Relaxed structures from a DFT study of the aqueous cleavage of the Ti-O bond of TiF3-OTi(OH)3 (a cluster model of TiO2) by H3PO4; 3 further explicit waters

They can include metastable forms and fragments. Learned potentials proposed many of the starting structures.

The reactants' complex (3 F, 12 H, 11 O, 1 P and 2 Ti atoms, singlet), relaxed in B3LYP-D4 in a continuum of water:
29
pbc="F F F"
O 0.81 -0.262 2.333
Ti -0.97 0.214 2.146
O -1.816 0.182 3.738
O -1.723 -0.886 0.995
O -1.031 1.949 1.466
Ti -0.389 3.172 0.396
F -1.603 4.523 0.539
F -0.927 2.84 -1.352
F 0.9 4.121 1.258
O -1.108 -1.602 -1.438
P -0.275 -0.645 -2.248
O -1.125 0.602 -2.738
O 0.05 -1.414 -3.606
O 0.999 -0.15 -1.589
O 1.283 2.091 -0.279
O 1.88 -1.54 0.37
O 0.304 -3.505 -0.065
H 1.284 -0.227 3.181
H -2.574 -0.384 3.962
H -1.498 -1.157 0.049
H 1.327 -2.402 0.261
H -1.037 1.424 -2.194
H 0.607 -0.916 -4.229
H 1.983 1.918 0.372
H 1.151 1.243 -0.804
H 1.515 -1.058 1.19
H 1.594 -0.966 -0.433
H -0.279 -2.962 -0.652
H 0.672 -4.203 -0.63

The products' complex (3 F, 12 H, 11 O, 1 P and 2 Ti atoms, singlet), relaxed in B3LYP-D4 in a continuum of water:
29
pbc="F F F"
O 0.176 -4.853 0.865
Ti -0.316 -3.18 0.443
O -1.665 -2.639 1.485
O -0.848 -3.043 -1.327
O 1.112 -2.011 0.589
Ti -1.155 1.216 1.352
F -2.306 2.564 1.605
F -2.422 -0.048 1.804
F -0.013 0.593 2.581
O 0.083 1.654 -2.46
P -0.075 0.425 -1.649
O 1.313 -0.102 -1.125
O -0.969 0.624 -0.369
O -0.767 -0.71 -2.473
O 2.652 1.719 0.604
O 0.248 2.681 1.057
O -0.181 4.031 -1.147
H -0.205 -5.423 1.555
H -1.987 -1.722 1.634
H -0.702 -3.763 -1.964
H 1.918 -2.201 1.098
H 1.266 -0.868 -0.45
H -0.816 -1.626 -2.036
H 3.255 2.345 0.173
H 2.376 1.099 -0.101
H -1.089 4.36 -1.235
H 0.056 3.284 0.269
H -0.137 3.224 -1.718
H 1.198 2.369 0.939

An intermediate (3 F, 12 H, 11 O, 1 P and 2 Ti atoms, singlet), relaxed in B3LYP-D4 in a continuum of water:
29
pbc="F F F"
O -1.496 -0.47 -2.951
Ti 0.224 -0.577 -2.502
O 1.276 -1.195 -3.841
O 0.8 1.087 -1.976
O 0.353 -1.672 -0.997
Ti -0.2 -2.021 0.631
F -0.699 -3.776 0.457
F -1.985 -1.565 0.827
F 1.212 -2.569 1.7
O 2.077 1.05 0.308
P 1.029 1.033 1.471
O 0.136 -0.183 1.386
O 1.832 1.108 2.788
O 0.192 2.345 1.448
O -2.939 0.381 -0.848
O -1.205 2.479 -0.716
O 2.66 -1.163 3.545
H -2.158 -0.17 -2.265
H 0.955 -1.665 -4.628
H 0.096 1.712 -1.663
H 1.672 1.041 -0.621
H -2.716 -0.296 -0.173
H 2.19 0.197 3.143
H -1.927 1.798 -0.732
H -3.904 0.475 -0.831
H -0.401 2.455 0.621
H -1.609 3.324 -0.965
H 2.172 -1.767 2.943
H 2.363 -1.394 4.44

An intermediate (3 F, 12 H, 11 O, 1 P and 2 Ti atoms, singlet), relaxed in B3LYP-D4 in a continuum of water:
29
pbc="F F F"
O -1.446 -2.051 -1.653
Ti -0.558 -0.602 -2.117
O -1.481 0.911 -1.55
O -0.179 -0.56 -3.875
O 0.987 -0.553 -1.02
Ti 2.276 1.038 -0.573
F 3.21 2.522 -0.129
F 3.719 -0.017 -0.814
F 1.999 1.455 -2.325
O 0.691 -1.629 1.4
P 1.05 -0.367 2.125
O -0.18 0.47 2.598
O 1.768 -0.604 3.515
O 1.983 0.515 1.266
O -1.948 -2.267 0.886
O -2.274 0.517 1.08
O 0.509 2.26 -0.294
H -1.72 -2.206 -0.68
H -2.032 1.45 -2.142
H -0.462 -1.214 -4.537
H 0.886 -1.14 -0.214
H -0.988 0.506 1.976
H 2.62 -1.072 3.462
H -1.009 -2.162 1.168
H -2.316 -1.371 1.042
H -2.977 1.116 1.377
H -2.088 0.746 0.139
H 0.259 2.409 0.633
H -0.3 1.901 -0.742

A reactant or product on its own (3 F, 2 H, 4 O, 1 P and 1 Ti atoms, singlet), relaxed in B3LYP-D4 in a continuum of water:
11
pbc="F F F"
O -0.468 1.925 1.378
P 0.329 1.311 0.163
O 0.34 2.228 -0.981
O 1.796 0.973 0.637
O -0.356 -0.083 -0.105
Ti -0.668 -1.637 -0.954
F 0.661 -2.753 -0.634
F -2.179 -2.321 -0.352
F -0.78 -1.339 -2.688
H -0.562 1.368 2.173
H 1.887 0.329 1.363
